Relaxed structures from a DFT study of an adlayer of EtCp on Co(0001)

They can include metastable forms and reference structures, such as a clean host or a free molecule. Learned potentials proposed many of the starting structures, and made any amorphous part.

A slab (C21Co64H27, net moment 101.3 μB), relaxed in rev-vdW-DF2 with the first 32 atoms held:
112
Lattice="9.913 0 0 -4.9565 8.5849 0 0 0 27.5" pbc="T T F"
Co 0 1.431 6
Co 2.478 1.431 6
Co 4.957 1.431 6
Co 7.435 1.431 6
Co -1.239 3.577 6
Co 1.239 3.577 6
Co 3.717 3.577 6
Co 6.196 3.577 6
Co -2.478 5.723 6
Co 0 5.723 6
Co 2.478 5.723 6
Co 4.957 5.723 6
Co -3.717 7.87 6
Co -1.239 7.87 6
Co 1.239 7.87 6
Co 3.717 7.87 6
Co 1.239 0.715 8.001
Co 3.717 0.715 8.001
Co 6.196 0.715 8.001
Co 8.674 0.715 8.001
Co 0 2.862 8.001
Co 2.478 2.862 8.001
Co 4.957 2.862 8.001
Co 7.435 2.862 8.001
Co -1.239 5.008 8.001
Co 1.239 5.008 8.001
Co 3.717 5.008 8.001
Co 6.196 5.008 8.001
Co -2.478 7.154 8.001
Co 0 7.154 8.001
Co 2.478 7.154 8.001
Co 4.957 7.154 8.001
Co -0.007 1.445 10.019
Co 2.484 1.435 10.007
Co 4.967 1.433 10.027
Co 7.421 1.419 10.013
Co -1.232 3.571 10.015
Co 1.21 3.589 10.049
Co 3.709 3.584 10.039
Co 6.187 3.589 10.019
Co -2.485 5.73 10.016
Co 0.016 5.731 10.04
Co 2.463 5.702 10.042
Co 3.731 7.846 10.03
Co -3.735 7.85 10.039
Co -1.238 7.882 10.048
Co 1.234 7.878 10.028
Co 4.958 5.728 10.065
Co 1.225 0.688 11.895
Co 8.678 0.696 11.919
Co 7.446 2.838 11.91
Co 2.424 2.873 11.942
Co -1.231 4.999 11.906
Co 2.468 7.136 11.933
Co 6.219 0.719 12.011
Co 3.687 0.782 11.984
Co -0.047 2.845 12.038
Co 4.945 2.884 11.965
Co 3.73 5.016 12.015
Co 6.279 4.974 12.028
Co 0.001 7.134 12.001
Co -2.459 7.155 11.968
Co 1.205 4.973 12.09
Co 4.976 7.172 12.139
H 2.168 2.703 13.827
C 1.226 3.312 13.808
C 3.589 0.252 13.922
C 4.632 1.253 13.909
C 5.721 4.37 13.938
C 4.282 4.646 13.903
C 4.137 6.114 13.858
C -0.72 7.519 13.88
C 0.714 7.75 13.872
C 5.941 0.594 13.994
C 6.426 5.617 13.997
C 5.459 6.731 14.089
H -0.146 1.571 14.211
C -0.012 2.651 14.222
H 4.458 2.24 14.335
H 3.279 6.604 14.324
H 1.405 7.033 14.308
H 2.615 0.441 14.366
H 6.148 3.458 14.351
H -1.133 6.641 14.363
H 3.589 4.03 14.477
C 1.217 4.606 14.478
H -2.507 5.657 14.467
H 7.377 2.042 14.645
H 2.091 5.225 14.62
H 7.9 0.378 14.774
C 7.031 1.042 14.927
C -0.668 3.514 15.144
H 4.955 8.557 15.158
C 0.088 4.675 15.331
C -4.343 7.655 15.289
H -3.306 7.992 15.418
H -1.568 3.286 15.712
H 0.19 6.66 16.184
C 6.613 1.018 16.404
C -0.117 5.642 16.465
H 5.774 1.707 16.591
H 4.081 6.668 16.569
C 5.146 6.946 16.588
H 6.292 0.01 16.71
H -1.191 5.698 16.719
H 5.729 6.024 16.742
H 7.45 1.317 17.053
H 1.753 5.175 17.49
H 5.309 7.602 17.456
C 0.675 5.213 17.711
H 0.369 4.21 18.045
H 0.52 5.918 18.541

A slab (C21Co64H27, net moment 100.2 μB), relaxed in rev-vdW-DF2 with the first 32 atoms held:
112
Lattice="9.913 0 0 -4.9565 8.5849 0 0 0 27.5" pbc="T T F"
Co 0 1.431 6
Co 2.478 1.431 6
Co 4.957 1.431 6
Co 7.435 1.431 6
Co -1.239 3.577 6
Co 1.239 3.577 6
Co 3.717 3.577 6
Co 6.196 3.577 6
Co -2.478 5.723 6
Co 0 5.723 6
Co 2.478 5.723 6
Co 4.957 5.723 6
Co -3.717 7.87 6
Co -1.239 7.87 6
Co 1.239 7.87 6
Co 3.717 7.87 6
Co 1.239 0.715 8.001
Co 3.717 0.715 8.001
Co 6.196 0.715 8.001
Co 8.674 0.715 8.001
Co 0 2.862 8.001
Co 2.478 2.862 8.001
Co 4.957 2.862 8.001
Co 7.435 2.862 8.001
Co -1.239 5.008 8.001
Co 1.239 5.008 8.001
Co 3.717 5.008 8.001
Co 6.196 5.008 8.001
Co -2.478 7.154 8.001
Co 0 7.154 8.001
Co 2.478 7.154 8.001
Co 4.957 7.154 8.001
Co 0.008 1.425 9.977
Co 2.492 1.435 10.029
Co 4.967 1.413 10.04
Co 7.423 1.424 9.989
Co -1.243 3.591 9.986
Co 1.243 3.598 10.016
Co 3.709 3.578 10.038
Co 6.182 3.581 10.006
Co 3.728 7.843 10.021
Co 1.231 7.878 10.01
Co -2.486 5.74 10.058
Co 0.014 5.735 10.053
Co 2.459 5.704 10.062
Co 4.957 5.737 10.052
Co -3.717 7.849 10.07
Co -1.254 7.862 10.069
Co 1.226 0.726 11.925
Co 8.675 0.699 11.874
Co -0.047 2.815 11.877
Co 4.923 2.827 11.946
Co 7.443 2.843 11.88
Co -1.218 5.003 11.944
Co 2.45 7.154 11.938
Co 3.691 0.749 12.03
Co 6.28 0.749 12.025
Co 2.45 2.913 11.997
Co 6.218 4.915 11.987
Co 3.734 5.032 11.988
Co 0 7.175 12.002
Co -2.506 7.13 12.129
Co 4.92 7.211 12.107
Co 1.221 5.02 12.159
C 0.971 2.224 13.686
C -0.342 2.846 13.796
C 5.035 4.776 13.789
C 4.392 6.115 13.819
C 1.088 8.058 13.772
C 4.612 1.321 13.865
C 1.986 3.248 13.944
C -0.116 4.286 13.85
C -0.279 7.551 13.93
C 3.788 0.134 13.957
C 6.028 0.932 13.979
H 1.139 1.178 13.961
C 6.459 4.976 13.969
C -3.19 6.4 14.062
C 5.435 7.098 14.114
H -1.23 2.363 14.192
H 4.546 3.909 14.226
C 1.296 4.526 14.173
H 1.943 7.496 14.161
H -0.888 4.941 14.262
H 3.417 6.252 14.275
H 4.295 2.226 14.374
H 7.113 4.224 14.406
H 2.845 0.141 14.499
H -0.476 6.67 14.537
H 2.833 3.017 14.596
H -2.372 6.744 14.697
H 9.32 0.174 14.99
H 7.809 1.106 15.176
C 6.772 1.468 15.181
H 6.806 2.569 15.169
C 5.187 8.076 15.243
H 1.118 0.119 15.417
C 1.639 5.21 15.489
H 1.368 6.274 15.515
H 2.725 5.146 15.656
C 6.119 1.015 16.5
H 3.926 6.814 16.522
H 5.086 1.383 16.584
H -0.151 4.613 16.609
C 4.879 7.359 16.568
H 1.135 8.502 16.57
H 1.171 3.426 16.672
C 0.943 4.503 16.666
H 5.672 6.635 16.814
H 6.688 1.398 17.361
H 4.813 8.086 17.392
H 1.277 4.928 17.625

A slab (C21Co64H27, net moment 101.5 μB), relaxed in rev-vdW-DF2 with the first 32 atoms held:
112
Lattice="9.913 0 0 -4.9565 8.5849 0 0 0 27.5" pbc="T T F"
Co 0 1.431 6
Co 2.478 1.431 6
Co 4.957 1.431 6
Co 7.435 1.431 6
Co -1.239 3.577 6
Co 1.239 3.577 6
Co 3.717 3.577 6
Co 6.196 3.577 6
Co -2.478 5.723 6
Co 0 5.723 6
Co 2.478 5.723 6
Co 4.957 5.723 6
Co -3.717 7.87 6
Co -1.239 7.87 6
Co 1.239 7.87 6
Co 3.717 7.87 6
Co 1.239 0.715 8.001
Co 3.717 0.715 8.001
Co 6.196 0.715 8.001
Co 8.674 0.715 8.001
Co 0 2.862 8.001
Co 2.478 2.862 8.001
Co 4.957 2.862 8.001
Co 7.435 2.862 8.001
Co -1.239 5.008 8.001
Co 1.239 5.008 8.001
Co 3.717 5.008 8.001
Co 6.196 5.008 8.001
Co -2.478 7.154 8.001
Co 0 7.154 8.001
Co 2.478 7.154 8.001
Co 4.957 7.154 8.001
Co 2.495 1.412 10.038
Co 4.947 1.41 10.027
Co 7.439 1.441 10.013
Co -1.245 3.573 10.043
Co 1.23 3.58 10.015
Co 3.724 3.592 10.017
Co 6.212 3.571 10.014
Co -2.465 5.736 10.023
Co 0.013 5.729 10.042
Co 4.951 5.716 10.017
Co 1.252 7.85 10.045
Co -3.711 7.875 10.012
Co 3.701 7.873 10.034
Co 0.001 1.442 10.052
Co 2.505 5.733 10.051
Co -1.238 7.872 10.063
Co 6.209 0.7 11.934
Co 2.498 2.836 11.893
Co 4.956 2.85 11.915
Co 6.194 4.991 11.915
Co 4.945 7.147 11.903
Co 1.227 0.716 11.965
Co 8.662 0.693 11.975
Co 0.037 2.913 12.024
Co 7.404 2.864 12.012
Co -1.22 5.021 11.961
Co 1.296 5.012 11.953
Co 3.77 4.999 12.04
Co -2.559 7.132 12.023
Co -0.018 7.155 12.026
Co 3.722 0.737 12.107
Co 2.5 7.116 12.09
C 7.843 1.362 13.828
H 1.564 4.827 13.823
C 2.487 5.469 13.811
C 9.25 0.999 13.87
C 0.101 2.248 13.948
C -0.84 3.346 13.947
C -0.648 6.826 13.922
C -0.424 8.277 13.883
C 7.707 2.808 13.989
C -2.098 6.636 13.956
C -2.734 7.93 13.97
C 3.256 0.397 14.063
H 3.926 3.773 14.209
C 3.742 4.844 14.24
H 9.558 0.069 14.337
H 7.09 0.701 14.253
H 5.405 0.146 14.351
H 1.071 2.317 14.43
H -0.599 4.309 14.398
H -2.567 5.756 14.389
H -3.717 8.039 14.419
H 0.017 6.169 14.485
C 2.441 6.747 14.508
H 1.55 7.343 14.628
H 6.364 4.341 14.674
H 5.747 2.717 14.765
H 2.662 2.345 14.91
C 6.655 3.318 14.931
C 3.228 1.44 15.169
C 4.344 5.707 15.195
H 4.261 1.791 15.315
C 3.54 6.835 15.393
H 5.239 5.494 15.778
H 8.595 0.259 16.211
H 1.641 0.622 16.439
C 7.073 3.236 16.406
C 2.709 0.879 16.499
C 3.675 7.794 16.545
H -1.96 3.866 16.606
H 7.331 2.203 16.688
H -1.697 8.553 16.784
H 4.662 7.651 17.016
H 6.257 3.571 17.064
H 1.576 7.759 17.156
H 2.832 1.621 17.303
C 2.571 7.58 17.593
H 2.587 6.549 17.974
H 2.696 8.267 18.444

A slab (C28Co64H36, net moment 101.9 μB), relaxed in rev-vdW-DF2 with the first 32 atoms held:
128
Lattice="9.913 0 0 -4.9565 8.5849 0 0 0 27.5" pbc="T T F"
Co 0 1.431 6
Co 2.478 1.431 6
Co 4.957 1.431 6
Co 7.435 1.431 6
Co -1.239 3.577 6
Co 1.239 3.577 6
Co 3.717 3.577 6
Co 6.196 3.577 6
Co -2.478 5.723 6
Co 0 5.723 6
Co 2.478 5.723 6
Co 4.957 5.723 6
Co -3.717 7.87 6
Co -1.239 7.87 6
Co 1.239 7.87 6
Co 3.717 7.87 6
Co 1.239 0.715 8.001
Co 3.717 0.715 8.001
Co 6.196 0.715 8.001
Co 8.674 0.715 8.001
Co 0 2.862 8.001
Co 2.478 2.862 8.001
Co 4.957 2.862 8.001
Co 7.435 2.862 8.001
Co -1.239 5.008 8.001
Co 1.239 5.008 8.001
Co 3.717 5.008 8.001
Co 6.196 5.008 8.001
Co -2.478 7.154 8.001
Co 0 7.154 8.001
Co 2.478 7.154 8.001
Co 4.957 7.154 8.001
Co 2.474 1.439 10.012
Co 4.974 1.428 9.994
Co 7.435 1.439 10.021
Co -0.007 1.451 10.025
Co -1.228 3.586 10.04
Co 1.236 3.558 10.046
Co 3.701 3.565 10.008
Co -0.009 5.739 10.026
Co 2.478 5.746 10.021
Co 4.98 5.715 10.042
Co -1.235 7.848 10.031
Co -3.714 7.854 10.026
Co 3.721 7.857 10.031
Co 6.205 3.591 10.051
Co -2.508 5.73 10.068
Co 1.252 7.87 10.065
Co 1.227 0.706 11.901
Co 3.737 0.72 11.879
Co 8.662 0.693 11.921
Co 4.906 2.86 11.942
Co -1.248 5.033 11.945
Co 1.239 5.004 11.901
Co 3.688 4.958 11.892
Co 6.202 0.767 11.97
Co 7.492 2.869 11.999
Co 4.941 7.139 11.98
Co -2.447 7.201 12.047
Co 0.048 7.177 12.021
Co 2.456 2.845 12.053
Co 0.008 2.867 12.085
Co 6.168 4.961 12.133
Co 2.526 7.159 12.07
H 5.108 6.62 13.647
H 1.201 0.651 13.659
C 1.194 1.794 13.669
C -1.258 6.404 13.689
C 5.417 2.01 13.759
C 6.884 1.986 13.813
H -1.444 5.307 13.788
C 5.006 3.41 13.897
C 7.303 3.372 13.981
H 2.912 5.191 13.969
C 4.122 7.124 13.951
C 0.083 6.795 14.13
H 4.855 1.172 14.18
C 2.386 2.39 14.218
C 6.158 4.238 14.193
H 0.894 6.074 14.153
H 7.421 1.136 14.256
H 3.298 1.819 14.268
C 0.089 2.452 14.327
H 4.06 3.697 14.323
H -0.869 1.968 14.421
H -1.673 3.635 14.444
C 3.151 6.151 14.436
C -2.173 7.302 14.398
H -3.243 7.17 14.496
C 4.243 8.086 15.037
H 0.018 0.293 15.101
C -0.059 7.79 15.125
C 1.997 3.304 15.231
C 0.604 3.342 15.319
C -1.42 8.084 15.305
C 6.126 4.974 15.533
H 5.37 5.771 15.562
H -2.812 5.441 15.724
C 2.695 6.55 15.68
H 0.756 8.215 15.709
H 2.679 3.828 15.899
H -0.45 5.081 16.047
C 3.358 7.755 16.054
H 1.968 0.624 16.258
H 1.937 6.051 16.279
C -0.194 4.056 16.378
C 2.995 0.286 16.463
H -1.156 3.533 16.509
H 3.598 1.197 16.622
H 4.812 3.58 16.615
H 6.532 3.137 16.672
C 5.832 3.989 16.679
H 7.336 0.76 17.105
H -0.083 1.18 17.283
C 3.088 8.518 17.319
H -2.577 7.134 17.639
C 0.501 4.141 17.742
H 5.929 4.499 17.65
H 1.442 4.707 17.696
C -1.945 8.03 17.75
C 9.296 0.514 17.976
H -0.923 7.692 17.983
H 2.562 7.858 18.03
H 0.739 3.141 18.13
H 5.033 8.297 18.268
H -0.152 4.646 18.471
H 2.636 0.026 18.606
H 9.042 1.097 18.874

A slab (C28Co64H36, net moment 102.8 μB), relaxed in rev-vdW-DF2 with the first 32 atoms held:
128
Lattice="9.913 0 0 -4.9565 8.5849 0 0 0 27.5" pbc="T T F"
Co 0 1.431 6
Co 2.478 1.431 6
Co 4.957 1.431 6
Co 7.435 1.431 6
Co -1.239 3.577 6
Co 1.239 3.577 6
Co 3.717 3.577 6
Co 6.196 3.577 6
Co -2.478 5.723 6
Co 0 5.723 6
Co 2.478 5.723 6
Co 4.957 5.723 6
Co -3.717 7.87 6
Co -1.239 7.87 6
Co 1.239 7.87 6
Co 3.717 7.87 6
Co 1.239 0.715 8.001
Co 3.717 0.715 8.001
Co 6.196 0.715 8.001
Co 8.674 0.715 8.001
Co 0 2.862 8.001
Co 2.478 2.862 8.001
Co 4.957 2.862 8.001
Co 7.435 2.862 8.001
Co -1.239 5.008 8.001
Co 1.239 5.008 8.001
Co 3.717 5.008 8.001
Co 6.196 5.008 8.001
Co -2.478 7.154 8.001
Co 0 7.154 8.001
Co 2.478 7.154 8.001
Co 4.957 7.154 8.001
Co 2.479 1.43 10.032
Co 7.436 1.43 10.032
Co -1.224 3.58 10.048
Co 1.23 3.563 10.031
Co 3.732 3.58 10.048
Co 6.186 3.563 10.031
Co -2.471 5.714 10.023
Co -0.016 5.716 10.026
Co 2.486 5.714 10.023
Co 4.94 5.716 10.026
Co -3.713 7.885 10.039
Co -1.235 7.864 10.013
Co 1.243 7.885 10.039
Co 3.722 7.864 10.013
Co 0.03 1.434 10.055
Co 4.986 1.434 10.055
Co 3.752 0.698 11.915
Co 8.709 0.698 11.915
Co 2.479 2.873 11.943
Co 7.435 2.873 11.943
Co 1.2 5 11.906
Co 6.157 5 11.907
Co -2.475 7.137 11.947
Co 2.481 7.137 11.947
Co 0.016 7.164 11.944
Co 4.972 7.164 11.944
Co 1.297 0.713 12.085
Co 6.254 0.713 12.086
Co -0.027 2.835 12.058
Co 4.93 2.835 12.059
Co -1.28 5.06 12.059
Co 3.677 5.059 12.059
C 1.562 2.206 13.702
C 6.518 2.208 13.702
H 2.396 2.985 13.744
H 7.351 2.986 13.745
H -2.604 7.174 13.69
H 2.352 7.173 13.689
C -1.938 6.24 13.793
C 3.02 6.242 13.793
C 0.27 2.609 14.278
C 5.225 2.61 14.278
H -0.15 3.618 14.27
H 4.806 3.62 14.273
H 0.003 7.296 14.307
H 4.957 7.305 14.311
H 2.914 0.534 14.356
H 7.869 0.536 14.356
C 1.904 0.947 14.354
C 6.859 0.947 14.353
H 1.297 4.916 14.376
H 6.248 4.92 14.38
C -0.71 6.502 14.548
C -2.64 5.223 14.573
C 2.32 5.222 14.571
C 4.246 6.509 14.551
C -0.057 1.662 15.271
C 4.897 1.661 15.27
C 0.952 0.685 15.365
C 5.905 0.684 15.362
C -1.897 4.895 15.693
C 3.061 4.897 15.694
C -0.694 5.679 15.657
C 4.261 5.686 15.66
H -0.926 1.719 15.922
H 4.028 1.718 15.92
H -3.29 7.399 16.136
H 1.658 7.394 16.131
H 0.097 5.623 16.401
H 5.051 5.633 16.407
H 1.787 3.4 16.54
H 6.74 3.4 16.542
C -3.84 8.289 16.487
C 1.112 8.286 16.483
C -2.296 4.002 16.829
C 2.664 4.003 16.829
H 0.122 7.944 16.821
H 5.083 7.944 16.824
H -1.479 3.292 17.047
H 3.481 3.294 17.046
H 2.886 0.612 17.411
H 7.844 0.6 17.403
C 1.864 0.31 17.686
C 6.822 0.304 17.681
H 1.534 5.484 17.989
H 6.491 5.487 17.988
H 1.341 1.201 18.068
H 6.304 1.197 18.063
C -2.589 4.781 18.122
C 2.369 4.78 18.122
H -1.71 5.366 18.436
H 3.246 5.366 18.437
H -3.018 8.163 18.505
H 1.938 8.156 18.499
H 2.108 4.093 18.941
H 7.062 4.095 18.942

A slab (C28Co64H36, net moment 102.5 μB), relaxed in rev-vdW-DF2 with the first 32 atoms held:
128
Lattice="9.913 0 0 -4.9565 8.5849 0 0 0 27.5" pbc="T T F"
Co 0 1.431 6
Co 2.478 1.431 6
Co 4.957 1.431 6
Co 7.435 1.431 6
Co -1.239 3.577 6
Co 1.239 3.577 6
Co 3.717 3.577 6
Co 6.196 3.577 6
Co -2.478 5.723 6
Co 0 5.723 6
Co 2.478 5.723 6
Co 4.957 5.723 6
Co -3.717 7.87 6
Co -1.239 7.87 6
Co 1.239 7.87 6
Co 3.717 7.87 6
Co 1.239 0.715 8.001
Co 3.717 0.715 8.001
Co 6.196 0.715 8.001
Co 8.674 0.715 8.001
Co 0 2.862 8.001
Co 2.478 2.862 8.001
Co 4.957 2.862 8.001
Co 7.435 2.862 8.001
Co -1.239 5.008 8.001
Co 1.239 5.008 8.001
Co 3.717 5.008 8.001
Co 6.196 5.008 8.001
Co -2.478 7.154 8.001
Co 0 7.154 8.001
Co 2.478 7.154 8.001
Co 4.957 7.154 8.001
Co 2.463 1.438 10.039
Co 4.954 1.438 9.985
Co 7.443 1.434 10.026
Co -1.24 3.557 10.038
Co 3.689 3.583 10.035
Co 6.21 3.59 10.009
Co -2.481 5.73 9.985
Co 0.008 5.727 10.026
Co 4.941 5.73 10.039
Co 1.238 7.849 10.038
Co -3.745 7.876 10.035
Co -1.224 7.882 10.009
Co 0.004 1.445 10.063
Co 1.236 3.57 10.07
Co 2.483 5.737 10.063
Co 3.714 7.863 10.07
Co 6.173 0.702 11.896
Co 3.746 0.751 11.926
Co 4.976 2.874 11.884
Co -1.262 4.994 11.896
Co 6.224 5.043 11.926
Co -2.459 7.167 11.884
Co 1.223 0.71 11.998
Co 8.681 0.708 11.973
Co 7.383 2.837 12.014
Co 1.246 5 11.973
Co 3.701 5.002 11.998
Co -0.052 7.129 12.014
Co 2.486 2.795 12.069
Co -0.051 2.906 12.075
Co 4.964 7.088 12.069
Co 2.427 7.199 12.075
H 3.916 0.614 13.634
H 6.393 4.909 13.635
C 8.46 1.962 13.693
H 3.827 4.158 13.742
C 1.023 6.255 13.693
H -3.606 8.452 13.744
H 8.747 0.864 13.799
C 3.068 1.383 13.822
H 1.311 5.157 13.798
C 5.544 5.677 13.822
H 6.282 1.571 14.122
C 7.091 2.31 14.107
H -1.155 5.862 14.123
C -0.347 6.601 14.108
C 1.805 0.759 14.221
C 4.279 5.052 14.217
C -0.587 2.932 14.371
C 1.888 7.226 14.371
H 0.493 2.85 14.464
H 2.968 7.146 14.462
C 3.463 2.168 14.988
C 5.936 6.461 14.988
H 4.415 2.682 15.084
C 7.186 3.338 15.083
H -3.026 6.974 15.087
C -0.252 7.629 15.083
C -1.384 3.701 15.257
C 1.091 7.994 15.256
C 1.48 1.168 15.502
C 3.952 5.461 15.499
H 6.351 3.744 15.657
H -1.087 8.034 15.659
C 2.509 2.041 15.988
C 4.98 6.333 15.986
H 0.595 0.868 16.064
H 3.066 5.16 16.059
H 7.63 0.491 16.217
H 0.198 4.783 16.217
C 6.567 0.249 16.388
H 6.034 1.211 16.438
C -0.864 4.539 16.389
H -1.398 5.5 16.443
H 4.55 3.472 17.339
H 2.015 3.632 17.341
H -2.891 7.757 17.345
H 4.488 7.925 17.34
C 2.526 2.649 17.362
C 4.995 6.94 17.361
H -0.51 2.838 17.72
C -1.026 3.81 17.733
H 1.96 7.136 17.724
C 1.446 8.109 17.733
H -2.089 3.619 17.946
H 0.381 7.92 17.945
H 1.911 2.022 18.03
C 3.921 2.823 17.966
H 4.376 6.314 18.027
C -3.524 7.108 17.969
H 4.428 1.851 18.066
H -3.02 6.135 18.067
H 6.815 0.125 18.558
H -0.612 4.409 18.559
H 3.861 3.28 18.965
H -3.584 7.563 18.969

A slab (C28Co64H36, net moment 102 μB), relaxed in rev-vdW-DF2 with the first 32 atoms held:
128
Lattice="9.913 0 0 -4.9565 8.5849 0 0 0 27.5" pbc="T T F"
Co 0 1.431 6
Co 2.478 1.431 6
Co 4.957 1.431 6
Co 7.435 1.431 6
Co -1.239 3.577 6
Co 1.239 3.577 6
Co 3.717 3.577 6
Co 6.196 3.577 6
Co -2.478 5.723 6
Co 0 5.723 6
Co 2.478 5.723 6
Co 4.957 5.723 6
Co -3.717 7.87 6
Co -1.239 7.87 6
Co 1.239 7.87 6
Co 3.717 7.87 6
Co 1.239 0.715 8.001
Co 3.717 0.715 8.001
Co 6.196 0.715 8.001
Co 8.674 0.715 8.001
Co 0 2.862 8.001
Co 2.478 2.862 8.001
Co 4.957 2.862 8.001
Co 7.435 2.862 8.001
Co -1.239 5.008 8.001
Co 1.239 5.008 8.001
Co 3.717 5.008 8.001
Co 6.196 5.008 8.001
Co -2.478 7.154 8.001
Co 0 7.154 8.001
Co 2.478 7.154 8.001
Co 4.957 7.154 8.001
Co -0.014 1.437 10.013
Co 2.505 1.434 10.024
Co 4.955 1.419 10.037
Co -1.263 3.574 10.015
Co 1.239 3.591 10.026
Co 3.709 3.58 10.008
Co 6.198 3.585 10.049
Co -2.505 5.726 10.034
Co 0.012 5.727 10.036
Co 4.964 5.711 10.021
Co -3.711 7.862 9.996
Co -1.234 7.874 10.046
Co 3.705 7.878 10.035
Co 7.443 1.438 10.054
Co 2.462 5.735 10.065
Co 1.259 7.874 10.053
Co 1.253 0.726 11.874
Co 4.889 2.841 11.934
Co -0.014 2.89 11.917
Co -1.271 5.022 11.902
Co 3.715 4.98 11.937
Co 4.96 7.153 11.905
Co 6.212 0.747 11.983
Co 8.7 0.706 12.036
Co 2.456 2.868 11.96
Co 7.438 2.866 12.047
Co -2.482 7.173 11.965
Co 0.061 7.172 11.96
Co 3.699 0.661 12.086
Co 1.204 4.972 12.07
Co 6.195 5.016 12.107
Co 2.516 7.16 12.056
H -0.157 2.922 13.641
H 5.061 7.106 13.601
H -2.322 6.904 13.682
C 4.071 7.718 13.681
C 0.662 3.712 13.791
C 4.946 4.013 13.815
H 0.333 7.086 13.831
C 6.401 2.17 13.876
C 4.99 2.554 13.869
C -1.828 7.919 13.875
C 7.189 3.372 14.032
H 0.183 1.081 14.138
H 2.329 2.21 14.089
C 6.289 4.533 14.116
H 6.748 1.201 14.247
H 4.059 4.543 14.179
C -0.398 7.842 14.2
C 9.274 0.41 14.37
H 4.228 1.948 14.355
C 1.85 3.134 14.425
H 2.767 5.992 14.425
H -1.774 3.376 14.562
H -0.711 5.306 14.635
C 3.124 7.011 14.555
C 0.196 4.718 14.748
C 2.527 0.009 15.017
H 1.463 0.154 15.168
H 5.829 6.391 15.151
C 6.432 5.483 15.29
H -2.438 5.816 15.402
C -0.192 8.476 15.421
C 8.599 0.418 15.593
C 2.071 3.768 15.632
C 2.912 7.785 15.687
H 5.72 0.022 15.915
C 3.509 0.337 15.935
C 1.03 4.731 15.854
H -1.005 2.436 16.252
H 2.872 3.547 16.337
H 2.321 7.476 16.543
H 4.92 4.565 16.577
C 5.992 4.815 16.602
C 8.772 1.432 16.688
H 6.555 3.889 16.788
H 0.332 6.446 16.92
C 0.808 5.476 17.136
H -0.186 1.223 17.209
H 6.672 1.662 17.243
C 3.305 0.959 17.284
H 2.28 1.358 17.349
H 3.987 1.821 17.411
H 6.16 5.497 17.451
H 1.779 5.682 17.619
C 7.642 1.45 17.718
H -1.076 4.524 17.688
C -0.079 4.698 18.12
H 7.557 0.484 18.238
H -2.076 7.682 18.341
H 0.36 3.717 18.358
H -0.372 8.181 18.42
C -1.408 8.552 18.431
H 7.82 2.221 18.483
H -0.207 5.255 19.061
H 3.37 0.44 19.409
